Relaxed surfaces of BaSLa9As8Se (R3m)

Miller indices refer to the conventional cell with roughly a = 4.4 Å, c = 107.5 Å. A slab's termination, or an adsorbate's site, needn't be the most stable one. Unless it was free, the lattice is the bulk crystal's, which may come from another functional.

A (11-20) slab with As2Ba2La4S4 beyond the crystal's formula (As42Ba7La49S9Se5), relaxed in r2SCAN+rVV10:
112
Lattice="7.5631 0 0 2.521 35.7914 0 0 0 33.2663" pbc="T T F"
S 5.996 0.6 9.237
Ba 5.773 35.763 9.649
La 6.203 3.222 10.233
As 3.9 5.281 10.187
La 1.524 6.842 10.273
S 1.311 2.091 10.357
Ba 9.953 35.718 11.962
As 2.319 8.809 12.125
Se 5.309 33.748 12.076
As 7.497 5.288 12.199
As 4.891 12.406 12.3
As 7.478 15.979 12.323
As 2.498 19.551 12.326
As 5.077 23.129 12.323
As 7.649 26.723 12.316
As 2.654 30.302 12.282
S 4.99 1.948 12.444
La 2.5 3.575 12.36
La 4.923 7.011 12.409
La 7.341 10.736 12.439
La 2.401 14.242 12.424
La 4.99 17.782 12.424
La 7.574 21.331 12.423
La 2.595 24.874 12.429
La 5.17 28.385 12.438
La 7.744 31.823 12.428
S 1.18 1.85 14.439
As 6.221 8.907 14.41
La 3.678 10.675 14.411
As 1.159 12.432 14.404
La 6.204 14.226 14.409
As 3.709 15.993 14.411
La 8.775 17.777 14.402
As 6.283 19.555 14.411
La 3.789 21.333 14.402
As 8.855 23.115 14.409
La 6.361 24.884 14.408
As 3.853 26.668 14.42
La 8.92 28.414 14.425
As 6.386 30.228 14.434
La 3.871 31.938 14.374
Se 8.872 33.726 14.376
Ba 6.258 35.755 14.412
La 6.276 3.604 14.511
As 3.743 5.325 14.523
La 1.189 7.133 14.47
S 4.994 1.885 16.633
La 2.468 3.586 16.633
As 7.522 5.321 16.633
La 4.981 7.156 16.633
As 2.42 8.881 16.633
La 7.456 10.674 16.633
As 4.912 12.409 16.633
La 2.427 14.22 16.633
As 7.484 15.977 16.633
La 4.994 17.78 16.633
As 2.5 19.55 16.633
La 7.574 21.334 16.633
As 5.081 23.12 16.633
La 2.585 24.884 16.633
As 7.65 26.693 16.633
La 5.134 28.428 16.633
As 2.64 30.307 16.633
La 7.654 31.919 16.633
Se 5.09 33.736 16.633
Ba 10.057 35.767 16.633
As 3.743 5.325 18.744
S 1.18 1.85 18.828
La 6.276 3.604 18.756
La 1.189 7.133 18.797
As 3.853 26.668 18.846
La 8.92 28.414 18.842
As 6.386 30.228 18.832
As 6.221 8.907 18.856
La 3.678 10.675 18.856
As 1.159 12.432 18.863
La 6.204 14.226 18.857
As 3.709 15.993 18.855
La 8.775 17.777 18.864
As 6.283 19.555 18.856
La 3.789 21.333 18.864
As 8.855 23.115 18.857
La 6.361 24.884 18.858
La 3.871 31.938 18.892
Se 8.872 33.726 18.89
Ba 6.258 35.755 18.854
S 4.99 1.948 20.823
La 7.341 10.736 20.827
La 2.401 14.242 20.843
La 4.99 17.782 20.843
La 7.574 21.331 20.843
La 2.595 24.874 20.837
La 5.17 28.385 20.828
La 7.744 31.823 20.838
La 2.5 3.575 20.906
La 4.923 7.011 20.857
As 7.478 15.979 20.944
As 2.498 19.551 20.94
As 5.077 23.129 20.943
As 4.891 12.406 20.967
As 7.649 26.723 20.951
As 2.654 30.302 20.985
As 7.497 5.288 21.068
As 2.319 8.809 21.141
Se 5.309 33.748 21.19
Ba 9.953 35.718 21.304
S 1.311 2.091 22.909
La 6.203 3.222 23.034
La 1.524 6.842 22.993
As 3.9 5.281 23.079
Ba 5.773 35.763 23.617
S 5.996 0.6 24.029

A (11-20) slab with Ba2La2S4 beyond the crystal's formula (As40Ba7La47S9Se5), relaxed in r2SCAN+rVV10:
108
Lattice="7.5631 0 0 2.521 35.7914 0 0 0 33.2663" pbc="T T F"
Ba 3.605 0.093 9.997
S 1.189 1.816 10.221
S 4.029 4.964 10.343
La 6.348 3.517 10.381
Se 5.333 33.71 12.064
S 5.021 1.755 12.183
La 2.455 3.543 12.246
As 7.436 5.165 12.326
La 4.716 6.957 12.295
As 2.307 8.76 12.334
As 4.939 12.33 12.326
As 7.533 15.896 12.334
As 2.557 19.47 12.332
As 5.141 23.049 12.328
As 7.718 26.64 12.317
As 2.733 30.226 12.285
Ba 2.617 35.621 12.251
La 7.428 10.563 12.426
La 2.458 14.116 12.427
La 5.049 17.679 12.425
La 7.637 21.241 12.425
La 2.661 24.793 12.431
La 5.241 28.312 12.432
La 7.847 31.779 12.404
S 1.24 1.784 14.418
La 1.151 7.039 14.443
As 6.185 8.746 14.384
La 3.685 10.548 14.392
As 1.18 12.326 14.418
La 6.247 14.113 14.403
As 3.757 15.897 14.412
La 1.267 17.68 14.403
As 6.34 19.466 14.411
La 3.85 21.245 14.403
As 8.92 23.033 14.411
La 6.427 24.805 14.407
As 3.924 26.595 14.418
La 8.988 28.345 14.418
As 6.46 30.16 14.409
La 3.949 31.857 14.393
Se 8.924 33.626 14.427
Ba 6.344 35.671 14.42
La 6.251 3.461 14.515
As 3.704 5.187 14.462
S 5.008 1.767 16.633
La 2.447 3.469 16.633
As 7.48 5.171 16.633
La 4.933 7.009 16.633
As 2.414 8.754 16.633
La 7.448 10.538 16.633
As 4.953 12.314 16.633
La 2.467 14.108 16.633
As 7.536 15.894 16.633
La 5.051 17.68 16.633
As 2.56 19.468 16.633
La 7.635 21.245 16.633
As 5.145 23.042 16.633
La 2.651 24.806 16.633
As 7.719 26.62 16.633
La 5.208 28.359 16.633
As 2.707 30.217 16.633
La 7.714 31.833 16.633
Se 5.159 33.669 16.633
Ba 2.563 35.668 16.633
S 1.24 1.784 18.849
La 6.251 3.461 18.752
As 3.704 5.187 18.805
La 1.151 7.039 18.823
As 1.18 12.326 18.848
As 3.924 26.595 18.848
La 8.988 28.345 18.849
Se 8.924 33.626 18.839
Ba 6.344 35.671 18.846
As 6.185 8.746 18.883
La 3.685 10.548 18.874
La 6.247 14.113 18.863
As 3.757 15.897 18.854
La 1.267 17.68 18.864
As 6.34 19.466 18.856
La 3.85 21.245 18.863
As 8.92 23.033 18.855
La 6.427 24.805 18.859
As 6.46 30.16 18.858
La 3.949 31.857 18.874
La 7.428 10.563 20.84
La 2.458 14.116 20.839
La 5.049 17.679 20.842
La 7.637 21.241 20.841
La 2.661 24.793 20.835
La 5.241 28.312 20.835
As 7.436 5.165 20.94
As 2.307 8.76 20.932
As 4.939 12.33 20.941
As 7.533 15.896 20.932
As 2.557 19.47 20.934
As 5.141 23.049 20.938
As 7.718 26.64 20.949
La 7.847 31.779 20.863
La 2.455 3.543 21.021
La 4.716 6.957 20.971
As 2.733 30.226 20.981
Ba 2.617 35.621 21.016
S 5.021 1.755 21.084
Se 5.333 33.71 21.203
La 6.348 3.517 22.886
S 4.029 4.964 22.923
S 1.189 1.816 23.045
Ba 3.605 0.093 23.269

A (11-20) slab with As2La6S4 beyond the crystal's formula (As42Ba5La51S9Se5), relaxed in r2SCAN+rVV10:
112
Lattice="7.5631 0 0 2.521 35.7914 0 0 0 33.2663" pbc="T T F"
S 5.059 2.485 7.892
La 2.655 3.373 8.253
As 3.678 5.323 10.133
S 1.194 2.047 10.16
La 6.171 3.467 10.224
La 1.288 6.961 10.317
Ba 2.757 35.658 12.07
As 2.304 8.808 12.167
S 5.132 1.907 12.32
As 7.477 5.314 12.263
As 4.865 12.375 12.308
As 7.469 15.944 12.323
As 2.499 19.513 12.325
As 5.086 23.086 12.322
As 7.664 26.674 12.321
As 2.68 30.241 12.31
Se 5.354 33.627 12.25
La 2.482 3.534 12.369
La 4.85 7.01 12.426
La 2.386 14.205 12.426
La 4.986 17.745 12.421
La 7.578 21.29 12.42
La 2.605 24.829 12.422
La 5.187 28.343 12.433
La 7.757 31.801 12.426
La 7.303 10.698 12.46
S 1.24 1.776 14.392
As 6.19 8.859 14.427
La 3.658 10.642 14.43
As 1.14 12.398 14.409
La 6.192 14.193 14.41
As 3.7 15.958 14.41
La 8.772 17.741 14.401
As 6.283 19.516 14.409
La 3.794 21.292 14.401
As 8.865 23.071 14.407
La 6.375 24.838 14.406
As 3.874 26.619 14.417
La 8.946 28.367 14.421
As 6.431 30.175 14.443
La 3.93 31.902 14.375
Se 8.956 33.695 14.363
Ba 6.393 35.731 14.365
La 6.28 3.552 14.486
As 3.725 5.253 14.492
La 1.162 7.086 14.496
S 5.047 1.842 16.633
La 2.489 3.526 16.633
As 7.519 5.252 16.633
La 4.952 7.077 16.633
As 2.413 8.847 16.633
La 7.431 10.621 16.633
As 4.903 12.383 16.633
La 2.415 14.189 16.633
As 7.476 15.943 16.633
La 4.992 17.746 16.633
As 2.501 19.511 16.633
La 7.579 21.293 16.633
As 5.09 23.076 16.633
La 2.598 24.835 16.633
As 7.667 26.642 16.633
La 5.159 28.372 16.633
As 2.669 30.251 16.633
La 7.707 31.877 16.633
Se 5.187 33.725 16.633
Ba 2.579 35.729 16.633
La 6.28 3.552 18.78
As 3.725 5.253 18.775
La 1.162 7.086 18.771
As 6.19 8.859 18.839
La 3.658 10.642 18.836
As 3.874 26.619 18.85
La 8.946 28.367 18.846
As 6.431 30.175 18.823
S 1.24 1.776 18.874
As 1.14 12.398 18.857
La 6.192 14.193 18.856
As 3.7 15.958 18.856
La 8.772 17.741 18.865
As 6.283 19.516 18.857
La 3.794 21.292 18.865
As 8.865 23.071 18.859
La 6.375 24.838 18.86
La 3.93 31.902 18.891
Se 8.956 33.695 18.904
Ba 6.393 35.731 18.901
La 4.85 7.01 20.84
La 7.303 10.698 20.807
La 2.386 14.205 20.84
La 4.986 17.745 20.845
La 7.578 21.29 20.847
La 2.605 24.829 20.844
La 5.187 28.343 20.833
La 7.757 31.801 20.841
S 5.132 1.907 20.946
La 2.482 3.534 20.898
As 7.469 15.944 20.943
As 2.499 19.513 20.941
As 5.086 23.086 20.944
As 7.664 26.674 20.946
As 7.477 5.314 21.003
As 4.865 12.375 20.959
As 2.68 30.241 20.956
Se 5.354 33.627 21.016
As 2.304 8.808 21.1
Ba 2.757 35.658 21.196
La 1.288 6.961 22.949
La 6.171 3.467 23.042
S 1.194 2.047 23.106
As 3.678 5.323 23.133
La 2.655 3.373 25.013
S 5.059 2.485 25.374

A (11-20) slab with As2La4S4 beyond the crystal's formula (As42Ba5La49S9Se5), relaxed in r2SCAN+rVV10:
110
Lattice="7.5631 0 0 2.521 35.7914 0 0 0 33.2663" pbc="T T F"
S 5.131 2.367 7.898
La 2.788 3.386 8.207
S 1.22 2.082 10.107
As 3.733 5.171 10.143
La 6.158 3.436 10.263
Ba 2.764 35.668 12.01
Se 5.337 33.6 12.234
S 5.141 1.841 12.347
La 2.341 3.647 12.273
As 7.334 5.258 12.325
La 4.714 7.05 12.266
As 2.27 8.874 12.347
As 4.908 12.411 12.325
As 7.501 15.966 12.326
As 2.522 19.527 12.324
As 5.101 23.093 12.321
As 7.671 26.675 12.319
As 2.677 30.232 12.307
La 7.407 10.652 12.418
La 2.432 14.192 12.42
La 5.017 17.742 12.416
La 7.6 21.289 12.415
La 2.619 24.83 12.419
La 5.194 28.344 12.431
La 7.758 31.795 12.416
Se 8.956 33.704 14.345
Ba 6.364 35.709 14.337
S 1.228 1.79 14.392
La 1.104 7.124 14.408
As 6.155 8.842 14.392
La 3.654 10.631 14.393
As 1.153 12.414 14.418
La 6.218 14.188 14.403
As 3.728 15.969 14.409
La 8.797 17.742 14.401
As 6.306 19.523 14.407
La 3.814 21.294 14.4
As 8.881 23.075 14.405
La 6.387 24.839 14.405
As 3.884 26.622 14.416
La 8.951 28.366 14.42
As 6.435 30.177 14.443
La 3.925 31.894 14.37
La 6.22 3.561 14.465
As 3.669 5.27 14.474
S 4.978 1.827 16.633
La 2.43 3.558 16.633
As 7.481 5.23 16.633
La 4.901 7.124 16.633
As 2.382 8.825 16.633
La 7.426 10.629 16.633
As 4.925 12.4 16.633
La 2.44 14.185 16.633
As 7.505 15.966 16.633
La 5.019 17.743 16.633
As 2.525 19.524 16.633
La 7.599 21.294 16.633
As 5.106 23.082 16.633
La 2.611 24.837 16.633
As 7.675 26.642 16.633
La 5.167 28.375 16.633
As 2.666 30.251 16.633
La 7.708 31.876 16.633
Se 5.169 33.726 16.633
Ba 2.555 35.708 16.633
La 6.22 3.561 18.801
As 3.669 5.27 18.793
As 1.153 12.414 18.848
La 8.951 28.366 18.846
As 6.435 30.177 18.823
S 1.228 1.79 18.874
La 1.104 7.124 18.858
As 6.155 8.842 18.874
La 3.654 10.631 18.873
La 6.218 14.188 18.864
As 3.728 15.969 18.858
La 8.797 17.742 18.865
As 6.306 19.523 18.859
La 3.814 21.294 18.866
As 8.881 23.075 18.861
La 6.387 24.839 18.862
As 3.884 26.622 18.85
La 3.925 31.894 18.896
Se 8.956 33.704 18.921
Ba 6.364 35.709 18.929
La 7.407 10.652 20.848
La 2.432 14.192 20.846
La 5.017 17.742 20.85
La 2.619 24.83 20.848
La 5.194 28.344 20.836
La 7.758 31.795 20.85
S 5.141 1.841 20.919
As 7.334 5.258 20.942
As 2.27 8.874 20.919
As 4.908 12.411 20.942
As 7.501 15.966 20.94
As 2.522 19.527 20.942
La 7.6 21.289 20.851
As 5.101 23.093 20.946
As 7.671 26.675 20.947
La 2.341 3.647 20.993
La 4.714 7.05 21
As 2.677 30.232 20.959
Se 5.337 33.6 21.032
Ba 2.764 35.668 21.257
La 6.158 3.436 23.003
As 3.733 5.171 23.123
S 1.22 2.082 23.16
La 2.788 3.386 25.06
S 5.131 2.367 25.368

A (11-20) slab with As2La2S4 beyond the crystal's formula (As42Ba5La47S9Se5), relaxed in r2SCAN+rVV10:
108
Lattice="7.5631 0 0 2.521 35.7914 0 0 0 33.2663" pbc="T T F"
S 3.601 3.608 9.2
S 0.838 1.944 10.249
As 3.869 5.578 10.182
La 6.193 3.573 10.273
La 2.483 3.546 11.918
Ba 2.687 35.653 12.056
As 7.419 5.271 12.334
La 4.862 7.03 12.331
As 4.97 12.426 12.337
As 7.551 15.968 12.319
As 2.559 19.513 12.315
As 5.125 23.065 12.312
As 7.685 26.636 12.314
As 2.695 30.182 12.322
Se 5.382 33.527 12.27
S 5.112 1.881 12.353
As 2.316 8.931 12.384
La 7.477 10.609 12.429
La 2.495 14.148 12.414
La 5.062 17.702 12.407
La 7.629 21.245 12.406
La 2.635 24.778 12.408
La 5.196 28.286 12.415
La 7.766 31.746 12.421
Ba 6.36 35.728 14.315
S 1.259 1.762 14.411
La 6.299 3.54 14.425
La 1.202 7.054 14.375
As 6.252 8.83 14.445
La 3.729 10.596 14.408
As 1.226 12.405 14.422
La 6.283 14.161 14.405
As 3.782 15.948 14.404
La 1.282 17.711 14.398
As 6.344 19.492 14.404
La 3.846 21.256 14.398
As 8.906 23.034 14.402
La 6.408 24.792 14.401
As 3.897 26.569 14.411
La 8.964 28.311 14.417
As 6.437 30.113 14.436
La 3.937 31.857 14.372
Se 8.932 33.622 14.402
As 3.725 5.202 14.451
S 5.029 1.79 16.633
La 2.495 3.534 16.633
As 7.544 5.208 16.633
La 4.953 7.037 16.633
As 2.47 8.807 16.633
La 7.515 10.577 16.633
As 5.002 12.413 16.633
La 2.503 14.147 16.633
As 7.566 15.965 16.633
La 5.065 17.705 16.633
As 2.569 19.504 16.633
La 7.632 21.252 16.633
As 5.134 23.048 16.633
La 2.63 24.786 16.633
As 7.69 26.597 16.633
La 5.17 28.31 16.633
As 2.677 30.199 16.633
La 7.702 31.808 16.633
Se 5.188 33.689 16.633
Ba 2.58 35.713 16.633
La 6.299 3.54 18.842
As 3.725 5.202 18.815
As 6.252 8.83 18.821
As 1.226 12.405 18.844
La 8.964 28.311 18.849
As 6.437 30.113 18.83
S 1.259 1.762 18.855
La 1.202 7.054 18.891
La 3.729 10.596 18.859
La 6.283 14.161 18.862
As 3.782 15.948 18.862
La 1.282 17.711 18.868
As 6.344 19.492 18.863
La 3.846 21.256 18.869
As 8.906 23.034 18.864
La 6.408 24.792 18.865
As 3.897 26.569 18.855
La 3.937 31.857 18.894
Se 8.932 33.622 18.864
Ba 6.36 35.728 18.952
La 7.477 10.609 20.838
La 7.766 31.746 20.846
S 5.112 1.881 20.913
As 7.419 5.271 20.932
La 4.862 7.03 20.935
As 2.316 8.931 20.882
As 4.97 12.426 20.929
La 2.495 14.148 20.852
As 7.551 15.968 20.947
La 5.062 17.702 20.859
La 7.629 21.245 20.86
La 2.635 24.778 20.859
La 5.196 28.286 20.852
As 2.695 30.182 20.944
As 2.559 19.513 20.951
As 5.125 23.065 20.954
As 7.685 26.636 20.952
Se 5.382 33.527 20.997
Ba 2.687 35.653 21.211
La 2.483 3.546 21.349
S 0.838 1.944 23.017
La 6.193 3.573 22.993
As 3.869 5.578 23.085
S 3.601 3.608 24.066

A (11-20) slab with As2Ba2La2S4 beyond the crystal's formula (As42Ba7La47S9Se5), relaxed in r2SCAN+rVV10:
110
Lattice="7.5631 0 0 2.521 35.7914 0 0 0 33.2663" pbc="T T F"
S 6.087 0.483 9.254
Ba 3.334 0.005 9.648
La 6.284 3.262 10.219
As 4.087 5.081 10.22
S 1.349 1.995 10.431
Ba 9.919 35.711 11.906
Se 5.342 33.663 12.088
La 2.461 3.73 12.199
La 4.818 7.007 12.179
As 7.393 5.245 12.319
As 2.272 8.977 12.335
As 4.913 12.508 12.327
As 7.496 16.041 12.325
As 2.51 19.588 12.321
As 5.083 23.146 12.317
As 7.652 26.723 12.314
As 2.664 30.271 12.298
S 4.98 1.898 12.439
La 7.433 10.673 12.41
La 2.439 14.21 12.419
La 5.011 17.767 12.414
La 7.585 21.319 12.412
La 2.598 24.86 12.417
La 5.164 28.362 12.418
La 7.747 31.81 12.402
Ba 3.674 0.009 14.356
La 6.23 3.616 14.443
La 1.135 7.13 14.355
As 6.205 8.907 14.394
La 3.678 10.64 14.382
As 1.174 12.464 14.419
La 6.228 14.218 14.409
As 3.73 16.014 14.409
La 8.795 17.778 14.402
As 6.297 19.565 14.406
La 3.802 21.331 14.4
As 8.863 23.114 14.405
La 6.367 24.875 14.404
As 3.857 26.657 14.416
La 8.924 28.397 14.421
As 6.39 30.211 14.421
La 3.878 31.935 14.358
Se 8.856 33.683 14.389
S 1.164 1.863 14.499
As 3.716 5.353 14.515
Ba 7.496 0.004 16.633
S 4.929 1.845 16.633
La 2.417 3.638 16.633
As 7.477 5.32 16.633
La 4.931 7.159 16.633
As 2.411 8.891 16.633
La 7.454 10.629 16.633
As 4.944 12.469 16.633
La 2.449 14.196 16.633
As 7.515 16.031 16.633
La 5.014 17.769 16.633
As 2.522 19.578 16.633
La 7.587 21.326 16.633
As 5.093 23.129 16.633
La 2.59 24.87 16.633
As 7.652 26.689 16.633
La 5.132 28.404 16.633
As 2.646 30.297 16.633
La 7.65 31.888 16.633
Se 5.097 33.723 16.633
S 1.164 1.863 18.767
La 6.23 3.616 18.824
As 3.716 5.353 18.752
As 1.174 12.464 18.847
As 3.857 26.657 18.85
La 8.924 28.397 18.845
As 6.39 30.211 18.845
Ba 3.674 0.009 18.91
La 1.135 7.13 18.911
As 6.205 8.907 18.873
La 3.678 10.64 18.885
La 6.228 14.218 18.857
As 3.73 16.014 18.857
La 8.795 17.778 18.864
As 6.297 19.565 18.86
La 3.802 21.331 18.866
As 8.863 23.114 18.861
La 6.367 24.875 18.862
La 3.878 31.935 18.908
Se 8.856 33.683 18.878
S 4.98 1.898 20.827
La 2.439 14.21 20.848
La 2.598 24.86 20.85
La 5.164 28.362 20.848
As 7.393 5.245 20.948
As 2.272 8.977 20.931
La 7.433 10.673 20.857
As 4.913 12.508 20.939
As 7.496 16.041 20.941
La 5.011 17.767 20.853
As 2.51 19.588 20.945
La 7.585 21.319 20.854
As 5.083 23.146 20.95
La 7.747 31.81 20.864
As 7.652 26.723 20.952
As 2.664 30.271 20.968
La 2.461 3.73 21.067
La 4.818 7.007 21.087
Se 5.342 33.663 21.179
Ba 9.919 35.711 21.36
S 1.349 1.995 22.836
La 6.284 3.262 23.048
As 4.087 5.081 23.047
Ba 3.334 0.005 23.618
S 6.087 0.483 24.012

A (11-20) slab with Ba2La4S4 beyond the crystal's formula (As40Ba7La49S9Se5), relaxed in r2SCAN+rVV10:
110
Lattice="7.5631 0 0 2.521 35.7914 0 0 0 33.2663" pbc="T T F"
Ba 3.624 0.079 10.016
S 1.22 1.817 10.239
La 6.384 3.514 10.396
S 4.074 4.972 10.352
La 1.26 17.683 10.44
Se 5.308 33.707 12.08
S 5.044 1.757 12.196
As 7.612 15.928 12.227
As 2.475 19.436 12.226
La 2.497 3.548 12.255
As 7.484 5.173 12.333
La 4.794 6.951 12.307
As 2.401 8.774 12.341
As 5.075 12.357 12.322
As 5.003 23.02 12.321
As 7.626 26.623 12.321
As 2.675 30.215 12.296
Ba 2.62 35.624 12.261
La 7.541 10.558 12.436
La 2.67 14.102 12.411
La 5.044 17.683 12.398
La 7.414 21.26 12.409
La 2.539 24.799 12.444
La 5.157 28.31 12.446
La 7.799 31.782 12.417
S 1.263 1.79 14.424
La 1.221 7.044 14.447
As 6.265 8.76 14.387
La 3.772 10.548 14.394
As 1.273 12.356 14.4
La 6.314 14.089 14.435
As 3.805 15.909 14.429
As 6.284 19.454 14.428
La 3.777 21.272 14.434
As 8.819 23.004 14.395
La 6.334 24.802 14.411
As 3.837 26.58 14.425
La 8.912 28.336 14.423
As 6.402 30.153 14.413
La 3.902 31.852 14.399
Se 8.899 33.627 14.433
Ba 6.344 35.674 14.43
La 6.291 3.467 14.523
As 3.755 5.195 14.468
La 1.263 17.683 14.507
S 5.031 1.773 16.633
La 2.488 3.474 16.633
As 7.535 5.186 16.633
La 5.004 7.015 16.633
As 2.496 8.778 16.633
La 7.543 10.548 16.633
As 5.044 12.334 16.633
La 2.542 14.104 16.633
As 7.573 15.89 16.633
La 5.046 17.682 16.633
As 2.52 19.471 16.633
La 7.553 21.251 16.633
As 5.05 23.023 16.633
La 2.55 24.793 16.633
As 7.629 26.597 16.633
La 5.132 28.35 16.633
As 2.645 30.205 16.633
La 7.667 31.83 16.633
Se 5.131 33.664 16.633
Ba 2.562 35.672 16.633
La 6.291 3.467 18.743
S 1.263 1.79 18.842
As 3.755 5.195 18.799
La 1.221 7.044 18.82
La 6.314 14.089 18.831
As 3.805 15.909 18.838
La 1.263 17.683 18.759
As 6.284 19.454 18.838
La 3.777 21.272 18.832
As 3.837 26.58 18.842
La 8.912 28.336 18.844
Se 8.899 33.627 18.833
Ba 6.344 35.674 18.836
As 6.265 8.76 18.879
La 3.772 10.548 18.872
As 1.273 12.356 18.866
As 8.819 23.004 18.871
La 6.334 24.802 18.855
As 6.402 30.153 18.853
La 3.902 31.852 18.867
La 7.541 10.558 20.831
La 2.539 24.799 20.822
La 5.157 28.31 20.82
La 7.799 31.782 20.849
As 7.484 5.173 20.933
As 2.401 8.774 20.925
As 5.075 12.357 20.944
La 2.67 14.102 20.856
La 5.044 17.683 20.868
La 7.414 21.26 20.857
As 5.003 23.02 20.945
As 7.626 26.623 20.946
La 2.497 3.548 21.011
La 4.794 6.951 20.959
As 7.612 15.928 21.04
As 2.475 19.436 21.04
As 2.675 30.215 20.971
Ba 2.62 35.624 21.005
S 5.044 1.757 21.071
Se 5.308 33.707 21.186
La 1.26 17.683 22.826
La 6.384 3.514 22.871
S 4.074 4.972 22.914
S 1.22 1.817 23.027
Ba 3.624 0.079 23.25

A (11-20) slab with As4Ba2La2S4 beyond the crystal's formula (As44Ba7La47S9Se5), relaxed in r2SCAN+rVV10:
112
Lattice="7.5631 0 0 2.521 35.7914 0 0 0 33.2663" pbc="T T F"
S 6.079 0.524 9.281
Ba 3.32 0.01 9.625
La 6.316 3.285 10.246
As 4.131 5.12 10.241
S 1.373 2.012 10.471
As 5.53 14.736 11.182
Ba 9.921 35.712 11.923
Se 5.291 33.712 12.089
La 2.515 3.76 12.213
La 4.9 7.039 12.18
As 4.971 12.553 12.193
As 7.388 16.014 12.194
As 7.46 5.299 12.341
As 2.41 9.042 12.346
As 2.33 19.484 12.32
As 4.946 23.103 12.323
As 7.547 26.701 12.33
As 2.586 30.283 12.307
La 7.609 10.678 12.383
La 2.536 14.353 12.368
La 4.788 17.73 12.375
La 7.435 21.333 12.409
La 2.477 24.872 12.432
La 5.074 28.374 12.44
La 7.68 31.829 12.428
S 5.019 1.947 12.482
Ba 3.674 0.027 14.364
La 1.209 7.181 14.354
As 6.285 9.004 14.372
La 3.736 10.712 14.41
As 1.202 12.538 14.361
La 6.197 14.272 14.449
La 8.654 17.809 14.447
As 6.158 19.543 14.378
La 3.664 21.32 14.385
As 8.734 23.094 14.404
La 6.247 24.87 14.41
As 3.753 26.653 14.424
La 8.83 28.403 14.43
As 6.313 30.22 14.431
La 3.813 31.942 14.371
Se 8.813 33.716 14.398
S 1.194 1.922 14.528
La 6.283 3.658 14.457
As 3.774 5.421 14.524
As 3.626 16.039 14.489
Ba 7.495 0.021 16.633
S 4.95 1.905 16.633
La 2.466 3.679 16.633
As 7.536 5.406 16.633
La 5.003 7.219 16.633
As 2.489 8.988 16.633
La 7.524 10.712 16.633
As 4.966 12.499 16.633
La 2.419 14.238 16.633
As 7.429 16.011 16.633
La 4.909 17.823 16.633
As 2.359 19.541 16.633
La 7.439 21.333 16.633
As 4.946 23.083 16.633
La 2.472 24.87 16.633
As 7.544 26.67 16.633
La 5.041 28.413 16.633
As 2.568 30.302 16.633
La 7.585 31.903 16.633
Se 5.048 33.754 16.633
S 1.194 1.922 18.739
As 3.774 5.421 18.742
La 6.283 3.658 18.81
La 6.197 14.272 18.817
As 3.626 16.039 18.778
La 8.654 17.809 18.819
As 3.753 26.653 18.843
La 8.83 28.403 18.837
As 6.313 30.22 18.835
Ba 3.674 0.027 18.902
La 1.209 7.181 18.912
As 6.285 9.004 18.895
La 3.736 10.712 18.856
As 1.202 12.538 18.906
As 6.158 19.543 18.888
La 3.664 21.32 18.882
As 8.734 23.094 18.862
La 6.247 24.87 18.856
La 3.813 31.942 18.895
Se 8.813 33.716 18.868
S 5.019 1.947 20.784
La 2.477 24.872 20.834
La 5.074 28.374 20.827
La 7.68 31.829 20.838
As 7.46 5.299 20.925
As 2.41 9.042 20.921
La 7.609 10.678 20.884
La 2.536 14.353 20.899
La 4.788 17.73 20.892
As 2.33 19.484 20.947
La 7.435 21.333 20.858
As 4.946 23.103 20.943
As 7.547 26.701 20.936
As 2.586 30.283 20.959
La 2.515 3.76 21.054
La 4.9 7.039 21.086
As 4.971 12.553 21.073
As 7.388 16.014 21.073
Se 5.291 33.712 21.178
Ba 9.921 35.712 21.344
As 5.53 14.736 22.084
S 1.373 2.012 22.796
La 6.316 3.285 23.02
As 4.131 5.12 23.026
Ba 3.32 0.01 23.642
S 6.079 0.524 23.985
